Relaxed structures from a DFT study of the reaction In(CH3)2* → InCH3* + CH3* (decomposition of an adsorbed fragment; the group's CH3 moves to a surface Si atom that is three or more bonds from its site, and its In atom bonds to a surface Si atom that is two bonds from its site) at the two atoms of one dimer (Si-In(CH3)2 and Si-CH3) on otherwise clean Si(001)-2×1

They can include metastable forms and reference structures, such as a clean host or a free molecule. Learned potentials proposed many of the starting structures, and made any amorphous part.

A slab (C3H41InSi112), relaxed in r2SCAN+rVV10 with the first 64 atoms held:
157
Lattice="15.3748 0 0 0 15.3748 0 0 0 27.5" pbc="T T F"
H 1.922 0.789 6
H 5.766 0.789 6
H 9.609 0.789 6
H 13.453 0.789 6
H 1.922 3.055 6
H 5.766 3.055 6
H 9.609 3.055 6
H 13.453 3.055 6
H 1.922 4.633 6
H 5.766 4.633 6
H 9.609 4.633 6
H 13.453 4.633 6
H 1.922 6.899 6
H 5.766 6.899 6
H 9.609 6.899 6
H 13.453 6.899 6
H 1.922 8.476 6
H 5.766 8.476 6
H 9.609 8.476 6
H 13.453 8.476 6
H 1.922 10.742 6
H 5.766 10.742 6
H 9.609 10.742 6
H 13.453 10.742 6
H 1.922 12.32 6
H 5.766 12.32 6
H 9.609 12.32 6
H 13.453 12.32 6
H 1.922 14.586 6
H 5.766 14.586 6
H 9.609 14.586 6
H 13.453 14.586 6
Si 1.922 1.922 6.968
Si 5.766 1.922 6.968
Si 9.609 1.922 6.968
Si 13.453 1.922 6.968
Si 1.922 5.766 6.968
Si 5.766 5.766 6.968
Si 9.609 5.766 6.968
Si 13.453 5.766 6.968
Si 1.922 9.609 6.968
Si 5.766 9.609 6.968
Si 9.609 9.609 6.968
Si 13.453 9.609 6.968
Si 1.922 13.453 6.968
Si 5.766 13.453 6.968
Si 9.609 13.453 6.968
Si 13.453 13.453 6.968
Si 0 1.922 8.327
Si 3.844 1.922 8.327
Si 7.687 1.922 8.327
Si 11.531 1.922 8.327
Si 0 5.766 8.327
Si 3.844 5.766 8.327
Si 7.687 5.766 8.327
Si 11.531 5.766 8.327
Si 0 9.609 8.327
Si 3.844 9.609 8.327
Si 7.687 9.609 8.327
Si 11.531 9.609 8.327
Si 0 13.453 8.327
Si 3.844 13.453 8.327
Si 7.687 13.453 8.327
Si 11.531 13.453 8.327
Si 15.347 0.005 9.682
Si 3.869 3.842 9.696
Si 7.653 3.842 9.7
Si 11.567 3.85 9.7
Si 15.333 3.845 9.688
Si 3.862 7.688 9.674
Si 7.636 7.691 9.675
Si 11.586 7.677 9.675
Si 15.337 7.683 9.677
Si 3.879 11.537 9.68
Si 7.636 11.534 9.681
Si 11.589 11.537 9.668
Si 15.367 11.531 9.679
Si 3.886 15.373 9.678
Si 7.641 15.367 9.691
Si 11.557 15.372 9.697
Si 1.933 0.007 10.944
Si 1.91 7.695 10.944
Si 9.613 7.651 10.905
Si 9.623 11.544 10.904
Si 1.906 3.857 10.966
Si 9.61 3.857 10.984
Si 1.936 11.518 10.967
Si 9.594 15.36 10.977
Si 13.456 0.025 11.131
Si 5.744 7.686 11.115
Si 13.461 7.661 11.138
Si 5.753 11.546 11.142
Si 13.477 11.52 11.108
Si 5.76 15.363 11.149
Si 5.763 3.841 11.151
Si 13.454 3.863 11.155
Si 9.648 9.603 12.156
Si 1.923 1.924 12.282
Si 9.596 1.917 12.304
Si 1.86 5.785 12.27
Si 9.599 5.791 12.316
Si 1.944 9.6 12.297
Si 9.532 13.408 12.306
Si 1.981 13.459 12.257
Si 5.731 5.778 12.539
Si 5.703 9.604 12.508
Si 13.532 9.605 12.507
Si 13.486 13.452 12.487
Si 5.744 1.912 12.555
Si 13.464 1.933 12.561
Si 13.474 5.767 12.597
Si 5.729 13.455 12.584
Si 7.813 9.612 13.567
Si 11.48 9.531 13.686
Si 3.73 1.805 13.827
Si 7.766 1.816 13.819
Si 0.11 2.033 13.829
Si 11.436 2.044 13.827
Si 11.402 5.749 13.809
Si 0.136 5.816 13.844
Si 3.696 5.844 13.76
Si 7.739 5.855 13.833
Si 0.128 9.441 13.837
Si 3.712 9.609 13.829
Si 0.113 13.439 13.764
Si 3.703 13.454 13.837
Si 11.474 13.476 13.763
Si 7.752 13.495 13.86
Si 10.455 0.056 14.542
Si 2.821 3.83 14.529
Si 1.069 11.451 14.529
Si 10.554 11.489 14.488
Si 1.067 0.036 14.551
Si 8.665 3.838 14.562
Si 10.825 7.705 15.018
Si 8.415 7.824 14.994
Si 8.268 11.456 15.007
Si 3.018 7.697 15.064
Si 0.612 3.897 15.19
Si 10.883 3.887 15.207
Si 3.282 11.53 15.172
Si 0.597 7.645 15.295
Si 3.273 15.335 15.25
Si 8.256 15.359 15.258
H 4.949 7.518 16.645
H 12.646 7.768 16.697
C 3.864 7.614 16.753
C 11.554 7.794 16.752
In 7.523 9.542 16.779
H 3.499 6.753 17.317
H 11.223 6.939 17.345
H 3.646 8.516 17.328
H 11.256 8.712 17.263
H 5.306 10.434 18.021
C 6.17 9.902 18.42
H 5.856 8.966 18.877
H 6.675 10.533 19.152

A slab (C3H41InSi112), relaxed in r2SCAN+rVV10 with the first 64 atoms held:
157
Lattice="15.3748 0 0 0 15.3748 0 0 0 27.5" pbc="T T F"
H 1.922 0.789 6
H 5.766 0.789 6
H 9.609 0.789 6
H 13.453 0.789 6
H 1.922 3.055 6
H 5.766 3.055 6
H 9.609 3.055 6
H 13.453 3.055 6
H 1.922 4.633 6
H 5.766 4.633 6
H 9.609 4.633 6
H 13.453 4.633 6
H 1.922 6.899 6
H 5.766 6.899 6
H 9.609 6.899 6
H 13.453 6.899 6
H 1.922 8.476 6
H 5.766 8.476 6
H 9.609 8.476 6
H 13.453 8.476 6
H 1.922 10.742 6
H 5.766 10.742 6
H 9.609 10.742 6
H 13.453 10.742 6
H 1.922 12.32 6
H 5.766 12.32 6
H 9.609 12.32 6
H 13.453 12.32 6
H 1.922 14.586 6
H 5.766 14.586 6
H 9.609 14.586 6
H 13.453 14.586 6
Si 1.922 1.922 6.968
Si 5.766 1.922 6.968
Si 9.609 1.922 6.968
Si 13.453 1.922 6.968
Si 1.922 5.766 6.968
Si 5.766 5.766 6.968
Si 9.609 5.766 6.968
Si 13.453 5.766 6.968
Si 1.922 9.609 6.968
Si 5.766 9.609 6.968
Si 9.609 9.609 6.968
Si 13.453 9.609 6.968
Si 1.922 13.453 6.968
Si 5.766 13.453 6.968
Si 9.609 13.453 6.968
Si 13.453 13.453 6.968
Si 0 1.922 8.327
Si 3.844 1.922 8.327
Si 7.687 1.922 8.327
Si 11.531 1.922 8.327
Si 0 5.766 8.327
Si 3.844 5.766 8.327
Si 7.687 5.766 8.327
Si 11.531 5.766 8.327
Si 0 9.609 8.327
Si 3.844 9.609 8.327
Si 7.687 9.609 8.327
Si 11.531 9.609 8.327
Si 0 13.453 8.327
Si 3.844 13.453 8.327
Si 7.687 13.453 8.327
Si 11.531 13.453 8.327
Si 3.901 -0.001 9.68
Si 7.67 0.007 9.7
Si 11.584 0.005 9.695
Si 15.358 -0.001 9.683
Si 3.852 3.838 9.678
Si 7.628 3.84 9.676
Si 11.581 3.834 9.672
Si 15.342 3.84 9.687
Si 3.883 7.692 9.673
Si 7.649 7.689 9.676
Si 11.601 7.694 9.67
Si 15.355 7.689 9.674
Si 3.856 11.531 9.692
Si 7.627 11.53 9.692
Si 11.544 11.528 9.701
Si 15.323 11.532 9.69
Si 9.607 3.832 10.902
Si 1.935 7.69 10.941
Si 9.634 7.726 10.899
Si 1.949 15.371 10.94
Si 9.635 0.019 10.984
Si 1.91 3.855 10.976
Si 1.897 11.525 10.969
Si 9.571 11.519 10.977
Si 5.73 3.833 11.118
Si 13.453 3.836 11.134
Si 5.762 7.706 11.121
Si 13.479 7.695 11.128
Si 5.739 11.524 11.148
Si 13.431 11.523 11.147
Si 5.783 15.368 11.147
Si 13.478 15.364 11.141
Si 9.647 5.777 12.144
Si 1.925 1.913 12.268
Si 9.587 1.976 12.319
Si 1.887 5.789 12.285
Si 1.861 9.595 12.275
Si 9.549 9.584 12.308
Si 1.92 13.46 12.277
Si 9.594 13.457 12.296
Si 5.718 1.922 12.546
Si 13.475 1.911 12.543
Si 5.719 5.766 12.484
Si 13.533 5.765 12.515
Si 5.748 9.605 12.567
Si 13.484 9.602 12.554
Si 5.736 13.446 12.56
Si 13.456 13.447 12.555
Si 7.817 5.757 13.564
Si 11.467 5.821 13.665
Si 3.713 1.797 13.824
Si 11.459 1.787 13.828
Si 0.117 2.008 13.805
Si 7.727 1.986 13.827
Si 0.137 5.808 13.831
Si 3.721 5.843 13.787
Si 3.695 9.547 13.766
Si 11.425 9.533 13.762
Si 0.116 9.566 13.832
Si 0.103 13.349 13.814
Si 7.76 13.331 13.82
Si 11.423 13.533 13.814
Si 3.717 13.567 13.829
Si 7.766 9.63 13.863
Si 2.823 3.826 14.522
Si 10.634 3.832 14.5
Si 2.798 11.55 14.529
Si 10.493 11.522 14.543
Si 1.004 15.362 14.549
Si 8.649 15.345 14.564
Si 8.34 3.948 15.029
Si 8.362 7.585 14.96
Si 10.766 7.629 15.012
Si 2.957 7.704 15.066
Si 0.613 3.88 15.166
Si 0.56 7.688 15.193
Si 0.589 11.484 15.188
Si 8.283 11.503 15.249
Si 10.876 15.352 15.248
Si 3.224 15.37 15.304
C 11.517 7.587 16.737
H 12.607 7.637 16.675
H 4.882 7.816 16.665
In 7.519 5.868 16.76
C 3.794 7.756 16.759
H 11.246 6.665 17.257
H 3.535 6.87 17.342
H 11.165 8.436 17.328
H 3.45 8.636 17.309
H 5.239 4.94 17.878
C 6.101 5.432 18.33
H 5.784 6.342 18.834
H 6.569 4.749 19.039

A slab (C3H41InSi112), relaxed in r2SCAN+rVV10 with the first 64 atoms held:
157
Lattice="15.3748 0 0 0 15.3748 0 0 0 27.5" pbc="T T F"
H 1.922 0.789 6
H 5.766 0.789 6
H 9.609 0.789 6
H 13.453 0.789 6
H 1.922 3.055 6
H 5.766 3.055 6
H 9.609 3.055 6
H 13.453 3.055 6
H 1.922 4.633 6
H 5.766 4.633 6
H 9.609 4.633 6
H 13.453 4.633 6
H 1.922 6.899 6
H 5.766 6.899 6
H 9.609 6.899 6
H 13.453 6.899 6
H 1.922 8.476 6
H 5.766 8.476 6
H 9.609 8.476 6
H 13.453 8.476 6
H 1.922 10.742 6
H 5.766 10.742 6
H 9.609 10.742 6
H 13.453 10.742 6
H 1.922 12.32 6
H 5.766 12.32 6
H 9.609 12.32 6
H 13.453 12.32 6
H 1.922 14.586 6
H 5.766 14.586 6
H 9.609 14.586 6
H 13.453 14.586 6
Si 1.922 1.922 6.968
Si 5.766 1.922 6.968
Si 9.609 1.922 6.968
Si 13.453 1.922 6.968
Si 1.922 5.766 6.968
Si 5.766 5.766 6.968
Si 9.609 5.766 6.968
Si 13.453 5.766 6.968
Si 1.922 9.609 6.968
Si 5.766 9.609 6.968
Si 9.609 9.609 6.968
Si 13.453 9.609 6.968
Si 1.922 13.453 6.968
Si 5.766 13.453 6.968
Si 9.609 13.453 6.968
Si 13.453 13.453 6.968
Si 0 1.922 8.327
Si 3.844 1.922 8.327
Si 7.687 1.922 8.327
Si 11.531 1.922 8.327
Si 0 5.766 8.327
Si 3.844 5.766 8.327
Si 7.687 5.766 8.327
Si 11.531 5.766 8.327
Si 0 9.609 8.327
Si 3.844 9.609 8.327
Si 7.687 9.609 8.327
Si 11.531 9.609 8.327
Si 0 13.453 8.327
Si 3.844 13.453 8.327
Si 7.687 13.453 8.327
Si 11.531 13.453 8.327
Si 3.905 0 9.684
Si 7.671 0.001 9.693
Si 11.574 0.005 9.698
Si 15.349 0 9.69
Si 3.862 3.839 9.681
Si 7.645 3.841 9.679
Si 11.571 3.833 9.671
Si 15.33 3.842 9.686
Si 3.89 7.693 9.673
Si 7.66 7.691 9.673
Si 11.594 7.695 9.671
Si 15.348 7.688 9.678
Si 3.866 11.53 9.693
Si 7.635 11.53 9.689
Si 11.536 11.527 9.694
Si 15.317 11.532 9.686
Si 1.95 0 10.94
Si 9.613 3.821 10.924
Si 1.936 7.689 10.934
Si 9.633 7.707 10.911
Si 9.621 0.013 10.985
Si 1.908 3.85 10.961
Si 1.897 11.533 10.955
Si 9.574 11.508 10.979
Si 13.467 0.004 11.15
Si 5.747 3.828 11.118
Si 13.442 3.833 11.133
Si 5.773 7.707 11.116
Si 13.472 7.689 11.132
Si 5.751 11.532 11.149
Si 13.423 11.535 11.136
Si 5.792 15.372 11.148
Si 9.677 5.768 12.163
Si 1.922 1.918 12.273
Si 9.608 1.948 12.319
Si 1.907 5.784 12.275
Si 1.878 9.6 12.262
Si 9.547 9.574 12.306
Si 9.595 13.445 12.288
Si 1.918 13.46 12.278
Si 5.769 5.767 12.473
Si 13.475 5.759 12.522
Si 13.446 9.613 12.535
Si 5.758 1.924 12.557
Si 13.438 1.922 12.563
Si 5.788 9.609 12.559
Si 5.762 13.453 12.565
Si 13.44 13.452 12.554
Si 7.853 5.769 13.575
Si 11.435 5.78 13.718
Si 3.729 9.575 13.741
Si 3.733 1.802 13.814
Si 11.408 1.868 13.826
Si 0.099 2.018 13.8
Si 0.111 5.697 13.788
Si 3.764 5.824 13.766
Si 11.409 9.545 13.772
Si 0.092 9.676 13.792
Si 7.785 13.343 13.828
Si 0.093 13.359 13.806
Si 11.415 13.548 13.82
Si 3.733 13.576 13.821
Si 7.766 2.004 13.851
Si 7.787 9.619 13.883
Si 0.989 -0.001 14.546
Si 2.829 3.822 14.522
Si 10.491 11.538 14.55
Si 2.804 11.566 14.524
Si 8.691 15.361 14.571
Si 10.794 3.868 14.892
Si 0.681 7.687 14.881
Si 8.41 3.974 15.023
Si 8.367 7.58 15
Si 10.778 7.635 15.015
Si 3.064 7.708 15.023
Si 10.909 0.01 15.232
Si 0.618 3.854 15.216
Si 0.593 11.52 15.223
Si 3.213 0.004 15.287
Si 8.283 11.508 15.256
C 11.518 7.631 16.749
H 12.606 7.716 16.697
In 7.519 5.779 16.767
C 3.743 7.776 16.778
H 4.834 7.845 16.766
H 11.275 6.7 17.267
H 3.452 6.891 17.346
H 11.133 8.467 17.335
H 3.352 8.658 17.29
H 5.191 5.066 17.972
C 6.083 5.549 18.373
H 5.818 6.509 18.81
H 6.52 4.9 19.132

A slab (C3H41InSi112), relaxed in r2SCAN+rVV10 with the first 64 atoms held:
157
Lattice="15.3748 0 0 0 15.3748 0 0 0 27.5" pbc="T T F"
H 1.922 0.789 6
H 5.766 0.789 6
H 9.609 0.789 6
H 13.453 0.789 6
H 1.922 3.055 6
H 5.766 3.055 6
H 9.609 3.055 6
H 13.453 3.055 6
H 1.922 4.633 6
H 5.766 4.633 6
H 9.609 4.633 6
H 13.453 4.633 6
H 1.922 6.899 6
H 5.766 6.899 6
H 9.609 6.899 6
H 13.453 6.899 6
H 1.922 8.476 6
H 5.766 8.476 6
H 9.609 8.476 6
H 13.453 8.476 6
H 1.922 10.742 6
H 5.766 10.742 6
H 9.609 10.742 6
H 13.453 10.742 6
H 1.922 12.32 6
H 5.766 12.32 6
H 9.609 12.32 6
H 13.453 12.32 6
H 1.922 14.586 6
H 5.766 14.586 6
H 9.609 14.586 6
H 13.453 14.586 6
Si 1.922 1.922 6.968
Si 5.766 1.922 6.968
Si 9.609 1.922 6.968
Si 13.453 1.922 6.968
Si 1.922 5.766 6.968
Si 5.766 5.766 6.968
Si 9.609 5.766 6.968
Si 13.453 5.766 6.968
Si 1.922 9.609 6.968
Si 5.766 9.609 6.968
Si 9.609 9.609 6.968
Si 13.453 9.609 6.968
Si 1.922 13.453 6.968
Si 5.766 13.453 6.968
Si 9.609 13.453 6.968
Si 13.453 13.453 6.968
Si 0 1.922 8.327
Si 3.844 1.922 8.327
Si 7.687 1.922 8.327
Si 11.531 1.922 8.327
Si 0 5.766 8.327
Si 3.844 5.766 8.327
Si 7.687 5.766 8.327
Si 11.531 5.766 8.327
Si 0 9.609 8.327
Si 3.844 9.609 8.327
Si 7.687 9.609 8.327
Si 11.531 9.609 8.327
Si 0 13.453 8.327
Si 3.844 13.453 8.327
Si 7.687 13.453 8.327
Si 11.531 13.453 8.327
Si 3.904 0.001 9.68
Si 7.683 0.008 9.701
Si 11.573 0.005 9.707
Si 3.863 3.84 9.677
Si 7.634 3.843 9.677
Si 11.569 3.835 9.668
Si 15.326 3.84 9.673
Si 3.895 7.691 9.67
Si 7.659 7.687 9.672
Si 11.588 7.695 9.679
Si 15.354 7.69 9.682
Si 3.866 11.529 9.694
Si 7.639 11.528 9.692
Si 11.545 11.527 9.694
Si 15.309 11.531 9.682
Si 15.347 15.373 9.692
Si 1.901 3.842 10.939
Si 9.606 3.832 10.914
Si 1.949 7.692 10.937
Si 9.623 7.739 10.923
Si 1.888 11.532 10.942
Si 1.949 15.369 10.938
Si 9.631 0.007 11.015
Si 9.585 11.515 10.973
Si 5.74 3.834 11.127
Si 13.444 3.828 11.122
Si 5.775 7.706 11.113
Si 13.477 7.707 11.135
Si 13.429 11.528 11.145
Si 5.791 15.371 11.137
Si 5.75 11.524 11.15
Si 13.468 15.352 11.16
Si 9.656 5.781 12.15
Si 1.921 1.919 12.26
Si 9.587 1.976 12.335
Si 1.935 5.768 12.259
Si 1.914 9.609 12.27
Si 9.603 9.601 12.32
Si 9.648 13.431 12.307
Si 1.919 13.453 12.276
Si 5.746 1.919 12.548
Si 13.471 1.917 12.545
Si 5.748 5.775 12.488
Si 13.502 5.76 12.496
Si 5.768 13.455 12.549
Si 5.779 9.598 12.562
Si 13.421 9.613 12.563
Si 13.422 13.432 12.581
Si 7.839 5.764 13.585
Si 11.461 5.831 13.686
Si 3.726 1.808 13.803
Si 11.468 1.807 13.848
Si 0.117 2.021 13.803
Si 0.124 5.658 13.793
Si 3.752 5.88 13.797
Si 3.74 9.506 13.789
Si 7.796 9.613 13.843
Si 0.089 9.722 13.8
Si 11.393 9.671 13.82
Si 0.094 13.335 13.806
Si 7.801 13.362 13.788
Si 3.742 13.562 13.802
Si 7.739 2 13.857
Si 11.401 13.348 13.852
Si 2.86 3.849 14.526
Si 10.63 3.843 14.527
Si 0.987 7.698 14.529
Si 2.86 11.532 14.535
Si 0.987 15.358 14.539
Si 8.681 15.365 14.566
Si 8.422 7.606 14.956
Si 10.831 7.685 15
Si 8.338 3.957 15.067
Si 8.511 11.502 15.089
Si 10.901 15.3 15.139
Si 0.638 3.844 15.256
Si 3.217 7.696 15.252
Si 0.637 11.526 15.262
Si 10.92 11.498 15.256
Si 3.214 15.371 15.268
In 7.358 5.931 16.651
C 11.529 7.587 16.748
H 12.621 7.585 16.718
H 6.578 11.584 16.675
C 7.665 11.553 16.777
H 11.197 6.681 17.259
H 11.21 8.456 17.327
H 7.989 12.432 17.338
H 5.105 4.635 17.422
H 7.932 10.665 17.356
C 5.59 5.524 17.825
H 4.911 6.374 17.781
H 5.885 5.334 18.857

A slab (C3H41InSi112), relaxed in r2SCAN+rVV10 with the first 64 atoms held:
157
Lattice="15.3748 0 0 0 15.3748 0 0 0 27.5" pbc="T T F"
H 1.922 0.789 6
H 5.766 0.789 6
H 9.609 0.789 6
H 13.453 0.789 6
H 1.922 3.055 6
H 5.766 3.055 6
H 9.609 3.055 6
H 13.453 3.055 6
H 1.922 4.633 6
H 5.766 4.633 6
H 9.609 4.633 6
H 13.453 4.633 6
H 1.922 6.899 6
H 5.766 6.899 6
H 9.609 6.899 6
H 13.453 6.899 6
H 1.922 8.476 6
H 5.766 8.476 6
H 9.609 8.476 6
H 13.453 8.476 6
H 1.922 10.742 6
H 5.766 10.742 6
H 9.609 10.742 6
H 13.453 10.742 6
H 1.922 12.32 6
H 5.766 12.32 6
H 9.609 12.32 6
H 13.453 12.32 6
H 1.922 14.586 6
H 5.766 14.586 6
H 9.609 14.586 6
H 13.453 14.586 6
Si 1.922 1.922 6.968
Si 5.766 1.922 6.968
Si 9.609 1.922 6.968
Si 13.453 1.922 6.968
Si 1.922 5.766 6.968
Si 5.766 5.766 6.968
Si 9.609 5.766 6.968
Si 13.453 5.766 6.968
Si 1.922 9.609 6.968
Si 5.766 9.609 6.968
Si 9.609 9.609 6.968
Si 13.453 9.609 6.968
Si 1.922 13.453 6.968
Si 5.766 13.453 6.968
Si 9.609 13.453 6.968
Si 13.453 13.453 6.968
Si 0 1.922 8.327
Si 3.844 1.922 8.327
Si 7.687 1.922 8.327
Si 11.531 1.922 8.327
Si 0 5.766 8.327
Si 3.844 5.766 8.327
Si 7.687 5.766 8.327
Si 11.531 5.766 8.327
Si 0 9.609 8.327
Si 3.844 9.609 8.327
Si 7.687 9.609 8.327
Si 11.531 9.609 8.327
Si 0 13.453 8.327
Si 3.844 13.453 8.327
Si 7.687 13.453 8.327
Si 11.531 13.453 8.327
Si 3.901 0.001 9.681
Si 15.358 0.001 9.684
Si 3.858 3.844 9.692
Si 7.628 3.844 9.691
Si 11.541 3.847 9.7
Si 15.325 3.843 9.691
Si 3.881 7.682 9.675
Si 7.649 7.685 9.674
Si 11.599 7.68 9.67
Si 15.354 7.686 9.674
Si 3.855 11.536 9.678
Si 7.632 11.535 9.677
Si 11.579 11.541 9.671
Si 15.341 11.534 9.686
Si 7.671 15.369 9.7
Si 11.581 15.369 9.696
Si 1.949 0.003 10.943
Si 9.632 7.65 10.899
Si 1.932 7.685 10.943
Si 9.61 11.544 10.907
Si 1.899 3.848 10.97
Si 9.571 3.856 10.978
Si 1.911 11.522 10.974
Si 9.633 15.356 10.987
Si 5.785 0.008 11.147
Si 13.477 0.009 11.141
Si 5.741 3.85 11.149
Si 13.43 3.849 11.143
Si 5.763 7.67 11.121
Si 13.478 7.681 11.127
Si 5.735 11.544 11.117
Si 13.451 11.54 11.131
Si 9.651 9.597 12.144
Si 1.92 1.915 12.279
Si 9.593 1.919 12.298
Si 1.865 5.78 12.276
Si 9.55 5.792 12.307
Si 1.892 9.588 12.284
Si 9.592 13.4 12.322
Si 1.924 13.461 12.269
Si 13.477 5.77 12.548
Si 5.727 9.61 12.48
Si 13.526 9.612 12.51
Si 5.724 13.454 12.549
Si 13.473 13.462 12.542
Si 5.74 1.928 12.562
Si 13.453 1.927 12.552
Si 5.755 5.769 12.566
Si 7.823 9.616 13.564
Si 11.464 9.554 13.666
Si 3.721 1.804 13.829
Si 11.424 1.845 13.813
Si 0.1 2.019 13.808
Si 7.762 2.044 13.824
Si 0.11 5.788 13.821
Si 3.702 5.823 13.761
Si 11.424 5.84 13.763
Si 3.729 9.54 13.783
Si 0.132 9.591 13.821
Si 0.114 13.363 13.804
Si 7.734 13.391 13.829
Si 3.715 13.576 13.823
Si 11.458 13.584 13.828
Si 7.77 5.746 13.864
Si 0.996 0.006 14.548
Si 2.806 3.82 14.524
Si 10.494 3.852 14.545
Si 10.647 11.54 14.522
Si 2.819 11.551 14.52
Si 8.656 0.031 14.567
Si 10.768 7.745 15.012
Si 8.363 7.79 14.962
Si 8.348 11.425 15.027
Si 0.583 7.689 15.128
Si 2.976 7.673 15.055
Si 10.884 0.024 15.247
Si 0.596 3.88 15.18
Si 0.609 11.499 15.18
Si 3.217 0.001 15.301
Si 8.283 3.873 15.252
H 4.872 7.559 16.683
H 12.607 7.733 16.68
C 11.517 7.784 16.739
C 3.784 7.623 16.761
In 7.526 9.514 16.762
H 3.429 6.745 17.307
H 11.163 6.936 17.329
H 3.52 8.511 17.338
H 11.247 8.707 17.257
H 5.251 10.432 17.9
C 6.112 9.93 18.342
H 5.793 9.014 18.833
H 6.583 10.601 19.06

A slab (C3H41InSi112), relaxed in r2SCAN+rVV10 with the first 64 atoms held:
157
Lattice="15.3748 0 0 0 15.3748 0 0 0 27.5" pbc="T T F"
H 1.922 0.789 6
H 5.766 0.789 6
H 9.609 0.789 6
H 13.453 0.789 6
H 1.922 3.055 6
H 5.766 3.055 6
H 9.609 3.055 6
H 13.453 3.055 6
H 1.922 4.633 6
H 5.766 4.633 6
H 9.609 4.633 6
H 13.453 4.633 6
H 1.922 6.899 6
H 5.766 6.899 6
H 9.609 6.899 6
H 13.453 6.899 6
H 1.922 8.476 6
H 5.766 8.476 6
H 9.609 8.476 6
H 13.453 8.476 6
H 1.922 10.742 6
H 5.766 10.742 6
H 9.609 10.742 6
H 13.453 10.742 6
H 1.922 12.32 6
H 5.766 12.32 6
H 9.609 12.32 6
H 13.453 12.32 6
H 1.922 14.586 6
H 5.766 14.586 6
H 9.609 14.586 6
H 13.453 14.586 6
Si 1.922 1.922 6.968
Si 5.766 1.922 6.968
Si 9.609 1.922 6.968
Si 13.453 1.922 6.968
Si 1.922 5.766 6.968
Si 5.766 5.766 6.968
Si 9.609 5.766 6.968
Si 13.453 5.766 6.968
Si 1.922 9.609 6.968
Si 5.766 9.609 6.968
Si 9.609 9.609 6.968
Si 13.453 9.609 6.968
Si 1.922 13.453 6.968
Si 5.766 13.453 6.968
Si 9.609 13.453 6.968
Si 13.453 13.453 6.968
Si 0 1.922 8.327
Si 3.844 1.922 8.327
Si 7.687 1.922 8.327
Si 11.531 1.922 8.327
Si 0 5.766 8.327
Si 3.844 5.766 8.327
Si 7.687 5.766 8.327
Si 11.531 5.766 8.327
Si 0 9.609 8.327
Si 3.844 9.609 8.327
Si 7.687 9.609 8.327
Si 11.531 9.609 8.327
Si 0 13.453 8.327
Si 3.844 13.453 8.327
Si 7.687 13.453 8.327
Si 11.531 13.453 8.327
Si 3.906 0 9.684
Si 7.671 -0.001 9.693
Si 15.35 0 9.691
Si 3.866 3.844 9.693
Si 7.635 3.845 9.688
Si 11.537 3.847 9.695
Si 15.318 3.843 9.686
Si 3.89 7.681 9.673
Si 7.66 7.684 9.673
Si 11.593 7.68 9.671
Si 15.348 7.687 9.678
Si 3.863 11.536 9.681
Si 7.644 11.534 9.679
Si 11.57 11.542 9.671
Si 15.33 11.533 9.686
Si 11.573 15.37 9.698
Si 1.95 0 10.941
Si 1.936 7.686 10.934
Si 9.633 7.667 10.912
Si 9.612 11.554 10.923
Si 1.898 3.842 10.956
Si 9.574 3.867 10.979
Si 1.908 11.525 10.961
Si 9.62 15.362 10.985
Si 5.792 0.001 11.148
Si 5.752 3.844 11.148
Si 13.423 3.84 11.137
Si 5.773 7.669 11.116
Si 13.472 7.685 11.132
Si 5.746 11.546 11.117
Si 13.441 11.542 11.133
Si 13.467 15.373 11.15
Si 9.678 9.607 12.162
Si 1.92 1.915 12.279
Si 9.594 1.93 12.289
Si 1.878 5.776 12.262
Si 9.548 5.801 12.306
Si 1.907 9.591 12.275
Si 9.607 13.427 12.319
Si 1.921 13.457 12.274
Si 13.447 5.761 12.538
Si 5.769 9.607 12.474
Si 13.474 9.616 12.521
Si 5.762 1.922 12.561
Si 13.44 1.923 12.556
Si 5.789 5.766 12.558
Si 5.757 13.45 12.557
Si 13.436 13.454 12.563
Si 7.854 9.605 13.573
Si 3.731 5.802 13.74
Si 11.435 9.594 13.719
Si 3.736 1.8 13.82
Si 11.413 1.828 13.821
Si 0.094 2.015 13.808
Si 7.782 2.034 13.827
Si 0.094 5.698 13.793
Si 11.409 5.829 13.774
Si 3.764 9.553 13.766
Si 0.11 9.674 13.789
Si 0.098 13.359 13.802
Si 7.764 13.368 13.849
Si 11.406 13.51 13.826
Si 3.734 13.573 13.813
Si 7.787 5.753 13.883
Si 0.994 0 14.547
Si 2.81 3.81 14.523
Si 10.486 3.837 14.55
Si 2.826 11.554 14.52
Si 8.682 0.014 14.569
Si 0.683 7.687 14.883
Si 10.801 11.509 14.892
Si 3.065 7.668 15.023
Si 10.777 7.74 15.016
Si 8.365 7.793 14.999
Si 8.415 11.4 15.021
Si 0.599 3.855 15.222
Si 0.614 11.519 15.212
Si 10.9 15.366 15.23
Si 8.277 3.866 15.262
Si 3.219 15.372 15.288
H 12.603 7.664 16.701
H 4.835 7.532 16.767
C 3.745 7.601 16.778
C 11.515 7.747 16.751
In 7.517 9.596 16.763
H 3.352 6.72 17.29
H 11.131 6.911 17.339
H 3.454 8.486 17.344
H 11.269 8.679 17.265
H 5.189 10.327 17.955
C 6.076 9.84 18.362
H 5.801 8.885 18.805
H 6.515 10.491 19.119
